Relaxed structures from a DFT study of interstitial Cu at the Σ19 (331)[1-10] symmetric tilt grain boundary in diamond-cubic Si

They can include metastable forms and reference structures, such as a clean host or a free molecule. Learned potentials proposed many of the starting structures, and made any amorphous part.

A periodic cell (CuSi156, charge +1), relaxed in r2SCAN:
157
Lattice="5.7745 8.3901 0 -5.7745 8.3901 0 0 0 32.5489" pbc="T T T"
Si -3.851 8.793 1.179
Si -0.002 8.794 1.177
Si 3.85 8.794 1.177
Si -1.926 7.522 1.641
Si 1.924 7.524 1.633
Si -0.001 15.912 1.641
Si 0.002 3.567 2.186
Si -1.929 11.958 2.186
Si 1.924 11.959 2.187
Si -3.851 10.656 2.586
Si -0.004 10.663 2.577
Si 3.851 10.663 2.577
Si -1.927 6.589 3.737
Si 1.924 6.578 3.723
Si 0 14.979 3.737
Si -0.005 5.251 3.892
Si -1.922 13.641 3.892
Si 1.924 13.642 3.891
Si -3.851 9.745 4.799
Si -0.016 9.762 4.79
Si 3.864 9.762 4.79
Si 1.924 8.457 5.098
Si 0 0.035 5.174
Si -1.926 8.425 5.173
Si 0.003 4.374 6.089
Si -1.93 12.764 6.09
Si 1.924 12.775 6.09
Si -1.93 3.071 6.432
Si 1.924 3.064 6.429
Si 0.003 11.461 6.432
Si 1.924 7.564 7.247
Si -1.934 7.541 7.341
Si 0.007 15.931 7.341
Si -3.851 6.192 7.624
Si -0.013 6.194 7.612
Si 3.86 6.194 7.613
Si -3.851 10.592 8.628
Si -0.01 10.573 8.627
Si 3.858 10.573 8.627
Si 0.007 0.861 8.931
Si -1.933 9.251 8.93
Si 1.924 9.25 8.918
Cu 1.925 6.635 9.435
Si -0.051 5.29 9.847
Si -1.875 13.68 9.847
Si 1.924 13.726 9.828
Si -1.967 3.973 10.18
Si 1.924 3.993 10.185
Si 0.042 12.363 10.18
Si -1.933 8.359 11.09
Si 1.924 8.379 11.143
Si 0.006 16.749 11.09
Si -3.851 7.031 11.475
Si -0.017 7.03 11.489
Si 3.864 7.029 11.489
Si -1.914 3.145 12.389
Si 1.924 3.143 12.392
Si -0.012 11.535 12.389
Si 0.003 1.798 12.537
Si -1.929 10.189 12.537
Si 1.924 10.224 12.568
Si -3.85 6.128 13.688
Si 0.001 6.12 13.702
Si 3.846 6.12 13.702
Si -1.928 4.829 14.093
Si 1.924 4.822 14.097
Si 0.002 13.22 14.093
Si 0.002 0.87 14.635
Si -1.929 9.261 14.635
Si 1.924 9.252 14.645
Si -3.851 7.988 15.099
Si -0.006 7.988 15.1
Si 3.853 7.988 15.1
Si -0.001 2.497 16.284
Si -1.925 3.832 16.291
Si 1.924 3.829 16.295
Si -1.925 10.887 16.284
Si 1.924 10.89 16.286
Si -0.001 12.222 16.291
Si -3.851 7.989 17.477
Si -0.002 7.989 17.478
Si 3.849 7.989 17.478
Si -0.001 0.872 17.937
Si -1.926 9.262 17.937
Si 1.924 9.261 17.935
Si -1.926 4.829 18.49
Si 1.924 4.829 18.491
Si 0 13.22 18.49
Si -3.85 6.126 18.884
Si -0.001 6.126 18.885
Si 3.849 6.126 18.885
Si -0.001 1.804 20.033
Si -1.926 10.194 20.033
Si 1.924 10.195 20.032
Si -1.925 3.139 20.187
Si 1.924 3.139 20.188
Si -0.001 11.529 20.187
Si -3.851 7.037 21.096
Si -0.001 7.037 21.097
Si 3.849 7.037 21.097
Si -1.926 8.355 21.466
Si 1.924 8.354 21.465
Si -0.001 16.745 21.466
Si -1.926 4.011 22.383
Si 1.924 4.011 22.384
Si 0 12.401 22.383
Si -0.001 5.321 22.719
Si -1.926 13.711 22.719
Si 1.924 13.711 22.719
Si -0.001 0.865 23.626
Si -1.926 9.255 23.626
Si 1.924 9.255 23.625
Si -3.851 10.587 23.911
Si -0.001 10.587 23.91
Si 3.849 10.586 23.91
Si -3.851 6.197 24.917
Si -0.001 6.196 24.916
Si 3.849 6.197 24.916
Si -1.926 7.529 25.201
Si 1.924 7.528 25.2
Si -0.001 15.919 25.201
Si -1.926 3.072 26.107
Si 1.924 3.072 26.108
Si -0.001 11.463 26.107
Si -0.001 4.382 26.443
Si -1.926 12.772 26.443
Si 1.924 12.772 26.444
Si -0.001 0.038 27.361
Si -1.926 8.429 27.361
Si 1.924 8.429 27.359
Si -3.85 9.746 27.731
Si -0.001 9.747 27.73
Si 3.849 9.746 27.73
Si -0.001 5.254 28.64
Si -1.926 13.644 28.64
Si 1.924 13.644 28.64
Si -1.926 6.588 28.794
Si 1.924 6.589 28.792
Si -0.001 14.979 28.794
Si -3.851 10.657 29.943
Si -0.001 10.657 29.942
Si 3.849 10.657 29.942
Si -0.001 3.564 30.337
Si -1.926 11.954 30.337
Si 1.924 11.954 30.338
Si -1.926 7.521 30.89
Si 1.924 7.523 30.886
Si 0 15.911 30.89
Si -3.85 8.793 31.35
Si -0.001 8.794 31.348
Si 3.85 8.794 31.348
Si -0.001 4.562 32.535
Si -1.926 5.895 32.541
Si 1.924 5.895 32.535
Si -1.926 12.952 32.535
Si 1.924 12.952 32.536
Si -0.001 14.285 32.541

A periodic cell (CuSi156, charge +1), relaxed in r2SCAN:
157
Lattice="5.7745 8.3901 0 -5.7745 8.3901 0 0 0 32.5489" pbc="T T T"
Si -3.856 8.793 1.173
Si 0.003 8.793 1.173
Si 3.848 8.794 1.174
Si -1.926 7.529 1.629
Si 1.926 7.521 1.638
Si -0.004 15.911 1.638
Si -0.004 3.562 2.18
Si -1.927 11.959 2.176
Si 1.926 11.952 2.18
Si -3.849 10.662 2.571
Si -0.004 10.662 2.571
Si 3.848 10.653 2.585
Si -1.927 6.558 3.706
Si 1.927 6.593 3.736
Si -0.005 14.983 3.736
Si 0.01 5.246 3.884
Si -1.927 13.638 3.881
Si 1.911 13.637 3.884
Si -3.867 9.752 4.784
Si 0.015 9.752 4.784
Si 3.848 9.751 4.799
Si -1.926 8.403 5.131
Si -0.009 0.032 5.183
Si 1.931 8.422 5.183
Si -0.044 4.418 6.093
Si -1.927 12.788 6.088
Si 1.965 12.808 6.094
Si -1.926 3.055 6.445
Si 1.873 3.101 6.426
Si 0.049 11.491 6.426
Cu -1.927 10.149 6.839
Si 1.931 7.531 7.343
Si -0.009 15.921 7.343
Si -1.926 7.532 7.356
Si -3.86 6.209 7.646
Si 0.007 6.209 7.646
Si 3.848 6.19 7.645
Si 3.848 10.589 8.649
Si -3.862 10.587 8.661
Si 0.01 10.587 8.661
Si -0.009 0.85 8.932
Si 1.931 9.241 8.932
Si -1.926 9.218 9.027
Si -0.005 5.321 9.841
Si -1.926 13.718 9.843
Si 1.927 13.711 9.841
Si -1.926 4.007 10.183
Si 1.928 4.018 10.183
Si -0.006 12.408 10.183
Si 1.924 8.357 11.1
Si -0.002 16.747 11.1
Si -1.926 8.325 11.176
Si -3.867 7.02 11.483
Si 0.014 7.02 11.483
Si 3.848 7.037 11.474
Si -1.926 3.14 12.382
Si 1.919 3.141 12.381
Si 0.003 11.531 12.381
Si -0.003 1.804 12.536
Si 1.925 10.194 12.536
Si -1.926 10.205 12.551
Si -3.854 6.12 13.697
Si 0.001 6.12 13.697
Si 3.848 6.126 13.687
Si -1.926 4.824 14.086
Si 1.926 4.825 14.088
Si -0.005 13.215 14.088
Si -0.002 0.87 14.632
Si -1.927 9.259 14.641
Si 1.923 9.26 14.632
Si -3.853 7.989 15.097
Si 0 7.988 15.097
Si 3.848 7.989 15.094
Si -0.001 2.498 16.281
Si -1.926 3.831 16.286
Si 1.924 3.83 16.287
Si -1.926 10.888 16.288
Si 1.923 10.888 16.281
Si -0.002 12.22 16.287
Si -3.852 7.989 17.474
Si -0.001 7.989 17.474
Si 3.848 7.989 17.472
Si -0.002 0.872 17.932
Si -1.927 9.26 17.936
Si 1.923 9.262 17.932
Si -1.926 4.829 18.484
Si 1.924 4.829 18.485
Si -0.002 13.219 18.485
Si -3.851 6.125 18.88
Si -0.002 6.125 18.88
Si 3.848 6.126 18.879
Si -0.002 1.804 20.028
Si -1.926 10.194 20.03
Si 1.923 10.194 20.028
Si -1.926 3.139 20.182
Si 1.923 3.138 20.182
Si -0.002 11.529 20.182
Si -3.851 7.036 21.092
Si -0.002 7.036 21.092
Si 3.848 7.036 21.091
Si -1.927 8.353 21.463
Si 1.923 8.354 21.461
Si -0.002 16.744 21.461
Si -1.926 4.01 22.378
Si 1.923 4.01 22.379
Si -0.001 12.4 22.378
Si -0.002 5.32 22.715
Si -1.926 13.71 22.714
Si 1.923 13.71 22.715
Si -0.002 0.864 23.621
Si -1.926 9.254 23.622
Si 1.923 9.254 23.621
Si -3.851 10.586 23.905
Si -0.001 10.586 23.905
Si 3.848 10.586 23.905
Si -3.851 6.196 24.912
Si -0.002 6.196 24.912
Si 3.848 6.196 24.912
Si -1.927 7.527 25.197
Si 1.923 7.528 25.196
Si -0.002 15.918 25.196
Si -1.927 3.071 26.103
Si 1.923 3.072 26.103
Si -0.002 11.462 26.103
Si -0.002 4.381 26.439
Si -1.927 12.771 26.438
Si 1.923 12.771 26.439
Si -0.002 0.037 27.356
Si -1.926 8.428 27.357
Si 1.923 8.428 27.356
Si -3.851 9.745 27.726
Si -0.001 9.745 27.726
Si 3.848 9.745 27.726
Si -0.002 5.253 28.636
Si -1.927 13.643 28.634
Si 1.923 13.643 28.636
Si -1.927 6.587 28.791
Si 1.923 6.588 28.789
Si -0.002 14.978 28.789
Si -3.852 10.656 29.937
Si -0.002 10.656 29.937
Si 3.848 10.655 29.938
Si -0.002 3.562 30.332
Si -1.927 11.953 30.331
Si 1.923 11.953 30.332
Si -1.926 7.521 30.887
Si 1.924 7.52 30.885
Si -0.002 15.91 30.885
Si -3.852 8.793 31.344
Si 0 8.793 31.344
Si 3.848 8.793 31.345
Si -0.001 4.56 32.531
Si -1.927 5.892 32.537
Si 1.922 5.894 32.537
Si -1.927 12.953 32.527
Si 1.922 12.95 32.531
Si -0.001 14.285 32.537

A periodic cell (CuSi156, charge +1), relaxed in r2SCAN:
157
Lattice="5.7745 8.3901 0 -5.7745 8.3901 0 0 0 32.5489" pbc="T T T"
Si -3.85 8.792 1.178
Si -0.003 8.793 1.178
Si 3.848 8.784 1.166
Si -1.926 7.52 1.642
Si 1.92 7.522 1.643
Si 0.002 15.913 1.643
Si 0.012 3.577 2.181
Si -1.927 11.951 2.188
Si 1.909 11.967 2.181
Si 3.848 10.681 2.52
Si -3.851 10.653 2.588
Si -0.002 10.653 2.588
Si -1.927 6.59 3.738
Si 1.929 6.579 3.736
Si -0.007 14.969 3.736
Si -0.005 5.251 3.895
Si -1.927 13.633 3.892
Si 1.926 13.642 3.895
Si 3.848 9.77 4.724
Si -3.845 9.757 4.808
Si -0.008 9.757 4.808
Si 0.008 0.033 5.167
Si -1.926 8.423 5.177
Si 1.914 8.423 5.167
Si 0.01 4.37 6.089
Si -1.927 12.773 6.089
Si 1.912 12.76 6.088
Si -1.926 3.076 6.433
Si 1.93 3.066 6.444
Si -0.009 11.456 6.444
Cu 3.85 8.903 6.97
Si -1.926 7.542 7.343
Si 1.881 7.496 7.359
Si 0.042 15.885 7.359
Si -3.811 6.161 7.641
Si -0.041 6.161 7.641
Si 3.848 6.174 7.646
Si -3.845 10.59 8.642
Si -0.008 10.591 8.642
Si 3.848 10.621 8.695
Si -1.927 9.247 8.94
Si 0.011 0.856 8.95
Si 1.91 9.247 8.95
Si 0.01 5.325 9.851
Si -1.926 13.71 9.853
Si 1.913 13.715 9.851
Si -1.926 4.044 10.22
Si 1.926 4.002 10.184
Si -0.004 12.392 10.185
Si 1.928 8.347 11.111
Si -1.926 8.355 11.102
Si -0.007 16.737 11.111
Si -3.85 7.036 11.479
Si -0.003 7.036 11.479
Si 3.848 7.026 11.483
Si -1.926 3.135 12.4
Si 1.925 3.138 12.384
Si -0.003 11.528 12.384
Si 0.001 1.802 12.538
Si -1.926 10.191 12.539
Si 1.921 10.193 12.538
Si -3.852 6.124 13.691
Si -0.001 6.124 13.691
Si 3.848 6.121 13.695
Si -1.926 4.829 14.093
Si 1.923 4.824 14.087
Si -0.001 13.214 14.087
Si -0.001 0.868 14.633
Si -1.927 9.258 14.634
Si 1.923 9.258 14.634
Si -3.851 7.988 15.097
Si -0.002 7.988 15.097
Si 3.848 7.988 15.096
Si -0.002 2.497 16.281
Si -1.926 3.831 16.29
Si 1.923 3.83 16.287
Si -1.926 10.887 16.282
Si 1.924 10.887 16.282
Si -0.001 12.22 16.287
Si -3.851 7.989 17.474
Si -0.002 7.989 17.474
Si 3.848 7.989 17.474
Si -0.002 0.871 17.933
Si -1.927 9.261 17.934
Si 1.923 9.261 17.933
Si -1.926 4.829 18.487
Si 1.923 4.828 18.485
Si -0.001 13.218 18.485
Si -3.851 6.125 18.881
Si -0.001 6.125 18.881
Si 3.848 6.125 18.88
Si -0.001 1.804 20.029
Si -1.926 10.194 20.029
Si 1.923 10.194 20.029
Si -1.926 3.138 20.184
Si 1.923 3.138 20.183
Si -0.001 11.528 20.183
Si -3.852 7.036 21.093
Si -0.002 7.036 21.093
Si 3.848 7.036 21.093
Si -1.927 8.354 21.463
Si 1.923 8.354 21.463
Si -0.002 16.744 21.463
Si -1.926 4.01 22.38
Si 1.923 4.01 22.38
Si -0.001 12.4 22.38
Si -0.001 5.32 22.716
Si -1.926 13.71 22.716
Si 1.923 13.71 22.716
Si -0.002 0.864 23.623
Si -1.926 9.254 23.622
Si 1.923 9.254 23.623
Si -3.851 10.586 23.907
Si -0.001 10.586 23.907
Si 3.848 10.586 23.907
Si -3.851 6.196 24.913
Si -0.002 6.196 24.913
Si 3.848 6.195 24.914
Si -1.927 7.528 25.198
Si 1.923 7.527 25.198
Si -0.002 15.918 25.198
Si -1.927 3.071 26.104
Si 1.923 3.071 26.104
Si -0.002 11.461 26.105
Si -0.002 4.381 26.44
Si -1.927 12.771 26.441
Si 1.923 12.771 26.44
Si -0.001 0.037 27.358
Si -1.926 8.428 27.357
Si 1.923 8.428 27.358
Si -3.851 9.745 27.728
Si -0.002 9.746 27.728
Si 3.848 9.746 27.727
Si -0.002 5.253 28.636
Si -1.927 13.643 28.638
Si 1.923 13.644 28.636
Si -1.927 6.588 28.792
Si 1.923 6.587 28.791
Si -0.002 14.977 28.791
Si -3.851 10.655 29.94
Si -0.002 10.655 29.94
Si 3.848 10.658 29.939
Si -0.001 3.563 30.333
Si -1.927 11.953 30.336
Si 1.922 11.953 30.333
Si -1.926 7.521 30.888
Si 1.922 7.519 30.887
Si 0 15.909 30.887
Si -3.851 8.793 31.349
Si -0.001 8.793 31.349
Si 3.848 8.79 31.339
Si 0 4.565 32.529
Si -1.927 5.895 32.54
Si 1.925 5.895 32.541
Si -1.927 12.948 32.536
Si 1.921 12.955 32.529
Si -0.004 14.285 32.541

A periodic cell (CuSi156, charge +1), relaxed in r2SCAN:
157
Lattice="5.7745 8.3901 0 -5.7745 8.3901 0 0 0 32.5489" pbc="T T T"
Si -3.85 8.786 1.175
Si -0.002 8.793 1.177
Si 3.85 8.793 1.177
Si -1.923 7.519 1.64
Si 1.924 7.524 1.636
Si -0.003 15.909 1.64
Si -0.004 3.566 2.185
Si -1.922 11.956 2.185
Si 1.924 11.955 2.186
Si -3.851 10.662 2.566
Si 0.001 10.656 2.585
Si 3.847 10.656 2.585
Si -1.927 6.582 3.735
Si 1.924 6.593 3.732
Si 0 14.972 3.735
Si 0.005 5.255 3.886
Si -1.932 13.645 3.886
Si 1.924 13.637 3.892
Si -3.851 9.717 4.758
Si 0.001 9.754 4.801
Si 3.847 9.754 4.801
Si -0.009 0.035 5.163
Si -1.917 8.425 5.163
Si 1.924 8.427 5.167
Si -0.015 4.381 6.084
Si -1.912 12.771 6.084
Si 1.924 12.773 6.09
Si 1.924 3.02 6.402
Si -1.933 3.062 6.444
Si 0.007 11.452 6.444
Si 1.924 7.547 7.337
Si -1.971 7.566 7.336
Si 0.044 15.956 7.336
Si -3.851 6.18 7.637
Si -0.055 6.231 7.622
Si 3.902 6.23 7.622
Cu 1.923 4.876 7.98
Si -3.85 10.577 8.65
Si 0.006 10.585 8.64
Si 3.842 10.585 8.64
Si -0.011 0.869 8.942
Si 1.924 9.246 8.942
Si -1.916 9.259 8.942
Si -0.015 5.325 9.847
Si -1.911 13.715 9.847
Si 1.924 13.713 9.841
Si -1.933 3.997 10.176
Si 1.924 3.985 10.242
Si 0.007 12.387 10.176
Si -1.928 8.349 11.097
Si 1.924 8.358 11.102
Si 0.002 16.739 11.097
Si -3.85 7.029 11.473
Si 0.004 7.04 11.475
Si 3.844 7.039 11.476
Si -1.926 3.143 12.38
Si 1.924 3.114 12.436
Si 0 11.533 12.38
Si -0.012 1.793 12.539
Si -1.914 10.183 12.539
Si 1.924 10.196 12.537
Si -3.85 6.124 13.687
Si -0.003 6.123 13.687
Si 3.851 6.123 13.687
Si -1.926 4.826 14.085
Si 1.924 4.834 14.101
Si 0 13.216 14.085
Si -0.001 0.866 14.637
Si -1.925 9.257 14.637
Si 1.924 9.261 14.632
Si -3.851 7.986 15.096
Si 0.001 7.987 15.095
Si 3.847 7.987 15.095
Si -0.002 2.497 16.283
Si -1.926 3.831 16.286
Si 1.924 3.83 16.294
Si -1.924 10.888 16.283
Si 1.924 10.888 16.281
Si 0 12.222 16.286
Si -3.851 7.988 17.474
Si 0 7.987 17.473
Si 3.848 7.987 17.474
Si -0.001 0.87 17.933
Si -1.925 9.26 17.933
Si 1.924 9.261 17.933
Si -1.926 4.828 18.485
Si 1.924 4.828 18.491
Si -0.001 13.218 18.485
Si -3.85 6.125 18.881
Si -0.001 6.125 18.882
Si 3.849 6.125 18.882
Si -0.001 1.802 20.03
Si -1.925 10.192 20.029
Si 1.924 10.192 20.029
Si -1.926 3.137 20.183
Si 1.924 3.136 20.185
Si -0.001 11.527 20.183
Si -3.851 7.035 21.093
Si -0.001 7.035 21.094
Si 3.849 7.035 21.094
Si -1.926 8.353 21.464
Si 1.924 8.353 21.463
Si -0.001 16.743 21.464
Si -1.926 4.009 22.38
Si 1.924 4.008 22.381
Si -0.001 12.399 22.38
Si -0.001 5.318 22.716
Si -1.925 13.709 22.716
Si 1.924 13.709 22.716
Si -0.001 0.862 23.623
Si -1.926 9.253 23.623
Si 1.924 9.252 23.623
Si -3.85 10.584 23.908
Si -0.001 10.585 23.907
Si 3.849 10.584 23.907
Si -3.85 6.194 24.914
Si -0.001 6.194 24.914
Si 3.849 6.194 24.914
Si -1.926 7.526 25.198
Si 1.924 7.526 25.198
Si -0.001 15.916 25.198
Si -1.926 3.07 26.105
Si 1.924 3.07 26.106
Si -0.001 11.46 26.105
Si -0.001 4.38 26.442
Si -1.926 12.77 26.442
Si 1.924 12.77 26.442
Si -0.001 0.036 27.358
Si -1.925 8.426 27.358
Si 1.924 8.426 27.358
Si -3.85 9.744 27.729
Si -0.001 9.744 27.728
Si 3.849 9.744 27.728
Si -0.001 5.251 28.638
Si -1.926 13.642 28.638
Si 1.924 13.642 28.638
Si -1.926 6.586 28.792
Si 1.924 6.586 28.792
Si -0.001 14.976 28.792
Si -3.851 10.654 29.941
Si -0.001 10.654 29.941
Si 3.849 10.654 29.941
Si -0.001 3.561 30.335
Si -1.926 11.951 30.335
Si 1.924 11.951 30.336
Si -1.925 7.518 30.888
Si 1.924 7.519 30.888
Si -0.001 15.908 30.888
Si -3.85 8.789 31.346
Si -0.001 8.792 31.348
Si 3.849 8.792 31.348
Si -0.002 4.56 32.534
Si -1.926 5.892 32.539
Si 1.924 5.892 32.539
Si -1.925 12.95 32.534
Si 1.924 12.948 32.535
Si -0.001 14.282 32.539

A periodic cell (CuSi156, charge +1), relaxed in r2SCAN:
157
Lattice="5.7745 8.3901 0 -5.7745 8.3901 0 0 0 32.5489" pbc="T T T"
Si -3.851 8.785 1.165
Si 0.001 8.793 1.177
Si 3.847 8.793 1.177
Si -1.923 7.524 1.642
Si 1.924 7.521 1.641
Si -0.004 15.914 1.642
Si -0.015 3.578 2.18
Si -1.912 11.968 2.18
Si 1.924 11.952 2.187
Si -3.851 10.682 2.519
Si -0.001 10.654 2.587
Si 3.848 10.654 2.587
Si -1.932 6.58 3.735
Si 1.924 6.59 3.737
Si 0.005 14.97 3.735
Si 0.001 5.253 3.894
Si -1.929 13.643 3.894
Si 1.924 13.634 3.892
Si -3.851 9.772 4.724
Si 0.006 9.758 4.807
Si 3.842 9.758 4.807
Si -0.011 0.034 5.165
Si -1.916 8.424 5.165
Si 1.924 8.424 5.176
Si -0.013 4.371 6.087
Si -1.914 12.761 6.088
Si 1.924 12.774 6.089
Si -1.933 3.066 6.443
Si 1.924 3.078 6.432
Si 0.006 11.457 6.443
Cu -3.85 8.901 6.97
Si 1.924 7.542 7.342
Si -1.883 7.496 7.357
Si -0.044 15.887 7.357
Si -3.85 6.175 7.645
Si 0.039 6.162 7.64
Si 3.809 6.162 7.64
Si 0.006 10.591 8.64
Si 3.842 10.591 8.64
Si -3.851 10.621 8.692
Si -0.014 0.858 8.949
Si -1.913 9.248 8.949
Si 1.924 9.248 8.939
Si -0.012 5.326 9.85
Si -1.914 13.716 9.85
Si 1.924 13.711 9.852
Si -1.928 4.003 10.184
Si 1.924 4.044 10.218
Si 0.001 12.393 10.183
Si -1.931 8.348 11.11
Si 1.924 8.356 11.101
Si 0.004 16.738 11.11
Si -3.85 7.028 11.482
Si 0.001 7.037 11.478
Si 3.847 7.037 11.478
Si -1.927 3.139 12.383
Si 1.924 3.136 12.398
Si 0.001 11.529 12.383
Si -0.003 1.803 12.537
Si -1.923 10.194 12.537
Si 1.924 10.192 12.538
Si -3.85 6.122 13.693
Si -0.002 6.125 13.69
Si 3.85 6.125 13.69
Si -1.925 4.825 14.086
Si 1.924 4.83 14.092
Si -0.001 13.215 14.086
Si -0.001 0.868 14.632
Si -1.925 9.258 14.632
Si 1.924 9.259 14.633
Si -3.85 7.988 15.095
Si -0.001 7.989 15.095
Si 3.849 7.989 15.095
Si 0 2.498 16.28
Si -1.925 3.831 16.285
Si 1.924 3.832 16.288
Si -1.925 10.888 16.28
Si 1.924 10.888 16.281
Si -0.001 12.221 16.285
Si -3.85 7.989 17.473
Si -0.001 7.989 17.473
Si 3.849 7.989 17.473
Si -0.001 0.872 17.932
Si -1.926 9.262 17.932
Si 1.924 9.261 17.932
Si -1.925 4.829 18.484
Si 1.924 4.829 18.486
Si -0.001 13.219 18.484
Si -3.85 6.126 18.879
Si -0.001 6.126 18.88
Si 3.849 6.126 18.88
Si -0.001 1.804 20.028
Si -1.925 10.195 20.028
Si 1.924 10.194 20.028
Si -1.926 3.139 20.182
Si 1.924 3.139 20.183
Si 0 11.529 20.182
Si -3.85 7.036 21.091
Si -0.001 7.037 21.091
Si 3.849 7.036 21.091
Si -1.926 8.354 21.461
Si 1.924 8.354 21.462
Si -0.001 16.744 21.461
Si -1.925 4.011 22.378
Si 1.924 4.011 22.379
Si -0.001 12.401 22.378
Si -0.001 5.321 22.714
Si -1.925 13.711 22.715
Si 1.924 13.711 22.715
Si -0.001 0.864 23.621
Si -1.925 9.255 23.621
Si 1.924 9.254 23.621
Si -3.85 10.586 23.905
Si -0.001 10.587 23.906
Si 3.849 10.586 23.905
Si -3.851 6.197 24.912
Si -0.001 6.197 24.912
Si 3.849 6.197 24.912
Si -1.926 7.529 25.197
Si 1.924 7.528 25.197
Si -0.001 15.919 25.197
Si -1.926 3.072 26.103
Si 1.924 3.072 26.103
Si -0.001 11.462 26.103
Si -0.001 4.382 26.439
Si -1.926 12.772 26.439
Si 1.924 12.772 26.44
Si -0.001 0.039 27.357
Si -1.925 8.429 27.357
Si 1.924 8.429 27.356
Si -3.85 9.747 27.726
Si 0 9.746 27.727
Si 3.849 9.746 27.727
Si -0.001 5.254 28.635
Si -1.926 13.645 28.635
Si 1.924 13.644 28.637
Si -1.926 6.588 28.79
Si 1.924 6.589 28.791
Si -0.001 14.978 28.79
Si -3.851 10.659 29.937
Si -0.001 10.657 29.939
Si 3.848 10.657 29.939
Si -0.003 3.564 30.332
Si -1.925 11.954 30.332
Si 1.924 11.954 30.335
Si -1.924 7.521 30.886
Si 1.924 7.522 30.887
Si -0.002 15.911 30.886
Si -3.85 8.792 31.338
Si -0.001 8.795 31.348
Si 3.849 8.795 31.348
Si -0.003 4.566 32.528
Si -1.929 5.896 32.54
Si 1.923 5.896 32.539
Si 1.923 12.949 32.535
Si -1.924 12.956 32.528
Si 0.001 14.287 32.54

A periodic cell (CuSi156, charge +1), relaxed in r2SCAN:
157
Lattice="5.7745 8.3901 0 -5.7745 8.3901 0 0 0 32.5489" pbc="T T T"
Si 0.069 4.757 0
Si -1.856 6.09 0
Si 1.994 6.09 0
Si -1.855 13.147 0
Si 1.994 13.147 0.002
Si 0.069 14.48 0
Si -3.78 8.99 1.188
Si 0.07 8.99 1.189
Si 3.919 8.99 1.189
Si -1.855 7.719 1.65
Si 1.995 7.718 1.649
Si 0.07 16.109 1.65
Si 0.069 3.761 2.199
Si -1.855 12.151 2.199
Si 1.994 12.151 2.201
Si -3.78 10.854 2.593
Si 0.069 10.854 2.596
Si 3.919 10.854 2.596
Si -1.856 6.786 3.745
Si 1.994 6.786 3.744
Si 0.07 15.177 3.745
Si 0.069 5.452 3.896
Si -1.855 13.842 3.896
Si 1.994 13.841 3.899
Si -3.78 9.944 4.805
Si 0.069 9.944 4.808
Si 3.919 9.944 4.808
Si 0.07 0.237 5.179
Si -1.856 8.627 5.179
Si 1.994 8.627 5.177
Si 0.069 4.58 6.092
Si -1.855 12.97 6.092
Si 1.994 12.971 6.097
Si -1.855 3.27 6.431
Si 1.994 3.271 6.425
Si 0.069 11.661 6.431
Si -1.856 7.727 7.34
Si 1.994 7.727 7.337
Si 0.07 16.117 7.34
Si -3.78 6.394 7.626
Si 0.069 6.395 7.619
Si 3.919 6.395 7.619
Si -3.78 10.785 8.62
Si 0.069 10.786 8.63
Si 3.919 10.786 8.63
Si 0.07 1.065 8.915
Si -1.856 9.455 8.915
Si 1.994 9.454 8.912
Si -3.78 5.519 9.825
Si 0.068 5.519 9.815
Si -1.854 13.909 9.815
Si 1.994 4.209 10.143
Si -1.855 4.209 10.159
Si 0.069 12.599 10.159
Si 0.072 0.165 11.076
Si -1.858 8.555 11.076
Si 1.994 8.556 11.072
Si 0.068 7.239 11.433
Si 3.921 7.239 11.433
Si -3.78 7.234 11.451
Si 1.995 3.325 12.333
Si -1.855 3.339 12.357
Si 0.07 11.729 12.357
Si 0.067 2 12.518
Si -1.852 10.39 12.518
Si 1.995 10.395 12.507
Si 0.056 6.333 13.645
Si 3.933 6.333 13.645
Si -3.78 6.322 13.666
Si 1.995 5.047 13.983
Si -1.856 5.023 14.062
Si 0.07 13.413 14.062
Si 0.075 1.068 14.618
Si -1.861 9.458 14.618
Si 1.994 9.471 14.605
Si -3.78 8.182 15.082
Si 0.075 8.19 15.06
Si 3.914 8.19 15.06
Si 1.995 4.115 16.201
Si 0.06 2.708 16.258
Si -1.864 4.049 16.276
Si -1.845 11.098 16.258
Si 1.995 11.086 16.267
Si 0.079 12.439 16.276
Si 0.11 8.152 17.433
Si 3.879 8.152 17.433
Si -3.78 8.171 17.459
Si 0.017 1.033 17.931
Si -1.803 9.423 17.931
Si 1.994 9.468 17.925
Cu -3.78 10.86 17.951
Si -1.862 5.024 18.481
Si 1.995 5.045 18.459
Si 0.077 13.414 18.481
Si -3.78 6.327 18.899
Si 0.058 6.319 18.886
Si 3.931 6.319 18.886
Si 0.052 1.985 20.039
Si -1.838 10.375 20.039
Si 1.995 10.383 20.029
Si -1.862 3.343 20.186
Si 1.995 3.336 20.236
Si 0.077 11.733 20.186
Si -3.78 7.227 21.109
Si 0.073 7.231 21.098
Si 3.915 7.231 21.098
Si 0.07 0.15 21.479
Si -1.856 8.54 21.479
Si 1.994 8.552 21.472
Si -1.857 4.2 22.388
Si 1.995 4.222 22.429
Si 0.072 12.591 22.388
Si -3.78 5.512 22.732
Si 0.059 5.522 22.728
Si -1.845 13.912 22.727
Si 0.065 1.058 23.636
Si -1.851 9.448 23.636
Si 1.995 9.448 23.633
Si -3.78 10.773 23.925
Si 0.071 10.782 23.921
Si 3.918 10.781 23.921
Si -3.78 6.389 24.928
Si 0.07 6.392 24.929
Si 3.919 6.392 24.929
Si -1.856 7.723 25.213
Si 1.994 7.725 25.211
Si 0.071 16.113 25.213
Si -1.856 3.267 26.119
Si 1.994 3.268 26.12
Si 0.07 11.657 26.119
Si 0.068 4.577 26.455
Si -1.854 12.967 26.455
Si 1.994 12.967 26.457
Si 0.069 0.234 27.372
Si -1.855 8.624 27.372
Si 1.995 8.624 27.371
Si -3.78 9.941 27.743
Si 0.07 9.942 27.743
Si 3.919 9.942 27.743
Si 0.07 5.449 28.652
Si -1.856 13.839 28.652
Si 1.994 13.839 28.653
Si -1.855 6.783 28.805
Si 1.994 6.784 28.804
Si 0.069 15.174 28.805
Si -3.78 10.853 29.954
Si 0.07 10.853 29.955
Si 3.919 10.853 29.955
Si 0.069 3.76 30.35
Si -1.855 12.15 30.35
Si 1.994 12.15 30.352
Si -1.855 7.718 30.9
Si 1.995 7.718 30.9
Si 0.069 16.108 30.9
Si -3.78 8.989 31.36
Si 0.07 8.989 31.361
Si 3.919 8.989 31.361
